Relaxed surfaces of Al6C3N2 (R-3m)

Miller indices refer to the conventional cell with roughly a = 3.2 Å, c = 40.0 Å. A slab's termination, or an adsorbate's site, needn't be the most stable one. Unless it was free, the lattice is the bulk crystal's, which may come from another functional.

A (0001) slab (6 Al, 3 C and 2 N atoms), relaxed in r2SCAN:
11
Lattice="3.2564 0 0 -1.6282 2.8202 0 0 0 25.5143" pbc="T T F"
Al 0 0 7.033
C 0 1.88 7.303
Al 0 1.88 9.242
N 0 0 9.952
Al 0 0 11.767
C 0 1.88 12.757
Al 1.628 0.94 13.747
N 1.628 0.94 15.562
Al 0 1.88 16.273
C 0 1.88 18.211
Al 1.628 0.94 18.482

A (0001) slab with O added as an adsorbate (18 Al, 9 C, 6 N and 1 O atoms), relaxed in r2SCAN with the first 21 atoms held:
34
Lattice="0 5.6403 0 -4.8846 2.8202 0 0 0 25.5143" pbc="T T F"
Al 0 0 5.783
Al -1.628 2.82 5.783
Al -3.256 5.64 5.783
C -3.256 1.88 6.053
C 0 1.88 6.053
C -1.628 4.7 6.053
Al -3.256 1.88 7.992
Al 0 1.88 7.992
Al -1.628 4.7 7.992
N 0 0 8.702
N -1.628 2.82 8.702
N -3.256 5.64 8.702
Al 0 0 10.517
Al -1.628 2.82 10.517
Al -3.256 5.64 10.517
C -3.256 1.88 11.507
C 0 1.88 11.507
C -1.628 4.7 11.507
Al -1.628 0.94 12.497
Al -3.256 3.76 12.497
Al 0 3.76 12.497
N -3.26 3.763 14.3
N -4.882 6.58 14.334
N -1.627 6.574 14.3
Al -0.011 1.841 15.045
Al -3.227 1.896 14.978
Al -1.667 4.709 15.045
C -3.463 7.403 16.844
C -0.114 1.779 16.986
C -1.774 4.654 16.986
Al -0.203 3.645 17.24
Al -3.364 3.679 17.35
Al -1.754 6.53 17.35
O -2.864 2.109 18.255

A (0001) slab with O added as an adsorbate (18 Al, 9 C, 6 N and 1 O atoms, net moment 1.5 μB), relaxed in r2SCAN with the first 21 atoms held:
34
Lattice="0 5.6403 0 -4.8846 2.8202 0 0 0 25.5143" pbc="T T F"
Al 0 0 5.783
Al -1.628 2.82 5.783
Al -3.256 5.64 5.783
C -3.256 1.88 6.053
C 0 1.88 6.053
C -1.628 4.7 6.053
Al -3.256 1.88 7.992
Al 0 1.88 7.992
Al -1.628 4.7 7.992
N 0 0 8.702
N -1.628 2.82 8.702
N -3.256 5.64 8.702
Al 0 0 10.517
Al -1.628 2.82 10.517
Al -3.256 5.64 10.517
C -3.256 1.88 11.507
C 0 1.88 11.507
C -1.628 4.7 11.507
Al -1.628 0.94 12.497
Al -3.256 3.76 12.497
Al 0 3.76 12.497
N -3.282 3.742 14.309
N -0.002 3.785 14.309
N -1.605 6.562 14.309
Al -0.002 1.94 15.021
Al -1.686 4.663 15.024
Al -3.203 7.483 15.022
C 0 2.139 16.959
C -1.857 4.565 16.96
C -3.029 7.386 16.959
Al -3.506 3.612 17.591
Al -0.002 4.045 17.592
Al -1.379 6.431 17.592
O -0.001 5.636 18.616

A (0001) slab with S added as an adsorbate (18 Al, 9 C, 6 N and 1 S atoms), relaxed in r2SCAN with the first 21 atoms held:
34
Lattice="0 5.6403 0 -4.8846 2.8202 0 0 0 25.5143" pbc="T T F"
Al 0 0 5.783
Al -1.628 2.82 5.783
Al -3.256 5.64 5.783
C -3.256 1.88 6.053
C 0 1.88 6.053
C -1.628 4.7 6.053
Al -3.256 1.88 7.992
Al 0 1.88 7.992
Al -1.628 4.7 7.992
N 0 0 8.702
N -1.628 2.82 8.702
N -3.256 5.64 8.702
Al 0 0 10.517
Al -1.628 2.82 10.517
Al -3.256 5.64 10.517
C -3.256 1.88 11.507
C 0 1.88 11.507
C -1.628 4.7 11.507
Al -1.628 0.94 12.497
Al -3.256 3.76 12.497
Al 0 3.76 12.497
N -1.636 0.944 14.309
N -3.257 3.752 14.309
N -4.878 6.585 14.31
Al -3.255 1.881 14.999
Al 0 1.879 15.031
Al -1.629 4.701 15.031
C -3.258 7.52 16.875
C -0.001 1.879 16.958
C -1.63 4.7 16.958
Al -0.042 3.736 17.313
Al -3.258 3.808 17.315
Al -1.587 6.556 17.315
S -3.255 1.881 18.771

A (0001) slab (6 Al, 3 C and 2 N atoms), relaxed in RPBE:
11
Lattice="3.2967 0 0 -1.6484 2.8551 0 0 0 25.6517" pbc="T T F"
Al 0 0 7.04
C 0 1.903 7.299
Al 0 1.903 9.269
N 0 0 9.983
Al 0 0 11.823
C 0 1.903 12.826
Al 1.648 0.952 13.828
N 1.648 0.952 15.669
Al 0 1.903 16.383
C 0 1.903 18.353
Al 1.648 0.952 18.612

A (0001) slab with C added as an adsorbate (18 Al, 10 C and 6 N atoms), relaxed in RPBE with the first 21 atoms held:
34
Lattice="0 5.7101 0 -4.9451 2.8551 0 0 0 25.6517" pbc="T T F"
Al 0 0 5.79
Al -1.648 2.855 5.79
Al -3.297 5.71 5.79
C -3.297 1.903 6.049
C 0 1.903 6.049
C -1.648 4.758 6.049
Al -3.297 1.903 8.019
Al 0 1.903 8.019
Al -1.648 4.758 8.019
N 0 0 8.733
N -1.648 2.855 8.733
N -3.297 5.71 8.733
Al 0 0 10.573
Al -1.648 2.855 10.573
Al -3.297 5.71 10.573
C -3.297 1.903 11.576
C 0 1.903 11.576
C -1.648 4.758 11.576
Al -1.648 0.952 12.578
Al -3.297 3.807 12.578
Al 0 3.807 12.578
N -1.627 0.944 14.415
N -3.297 3.815 14.43
N -0.023 3.8 14.415
Al -4.937 4.763 15.138
Al -1.66 4.763 15.138
Al -3.298 7.604 15.139
C -0.038 1.989 17.117
C -1.615 4.845 17.116
Al -1.742 1.066 17.468
Al -4.86 6.774 17.47
Al -3.299 4.156 17.796
C -3.303 7.359 18.762
C -3.297 2.818 19.264

A (0001) slab with C added as an adsorbate (18 Al, 10 C and 6 N atoms, net moment 2 μB), relaxed in RPBE with the first 21 atoms held:
34
Lattice="0 5.7101 0 -4.9451 2.8551 0 0 0 25.6517" pbc="T T F"
Al 0 0 5.79
Al -1.648 2.855 5.79
Al -3.297 5.71 5.79
C -3.297 1.903 6.049
C 0 1.903 6.049
C -1.648 4.758 6.049
Al -3.297 1.903 8.019
Al 0 1.903 8.019
Al -1.648 4.758 8.019
N 0 0 8.733
N -1.648 2.855 8.733
N -3.297 5.71 8.733
Al 0 0 10.573
Al -1.648 2.855 10.573
Al -3.297 5.71 10.573
C -3.297 1.903 11.576
C 0 1.903 11.576
C -1.648 4.758 11.576
Al -1.648 0.952 12.578
Al -3.297 3.807 12.578
Al 0 3.807 12.578
N -1.639 0.946 14.423
N -3.297 3.817 14.423
N -0.009 3.801 14.423
Al -3.297 1.903 14.993
Al 0 1.903 15.187
Al -1.649 4.758 15.187
C -3.298 7.613 16.896
C -0.001 1.903 17.168
C -1.649 4.758 17.168
Al -0.064 3.77 17.639
Al -3.298 3.879 17.639
Al -1.586 6.625 17.639
C -3.297 7.613 18.303

A (0001) slab (18 Al, 9 C and 6 N atoms), relaxed in RPBE with the first 21 atoms held:
33
Lattice="0 5.7101 0 -4.9451 2.8551 0 0 0 25.6517" pbc="T T F"
Al 0 0 5.79
Al -1.648 2.855 5.79
Al -3.297 5.71 5.79
C -3.297 1.903 6.049
C 0 1.903 6.049
C -1.648 4.758 6.049
Al -3.297 1.903 8.019
Al 0 1.903 8.019
Al -1.648 4.758 8.019
N 0 0 8.733
N -1.648 2.855 8.733
N -3.297 5.71 8.733
Al 0 0 10.573
Al -1.648 2.855 10.573
Al -3.297 5.71 10.573
C -3.297 1.903 11.576
C 0 1.903 11.576
C -1.648 4.758 11.576
Al -1.648 0.952 12.578
Al -3.297 3.807 12.578
Al 0 3.807 12.578
N -1.648 0.953 14.417
N -3.297 3.808 14.417
N 0 3.808 14.417
Al -3.297 1.904 15.143
Al 0 1.904 15.139
Al -1.648 4.759 15.139
C -3.297 1.903 17.111
C 0 1.904 17.102
C -1.648 4.759 17.102
Al -1.648 0.951 17.363
Al -3.297 3.808 17.361
Al -0.001 3.806 17.363
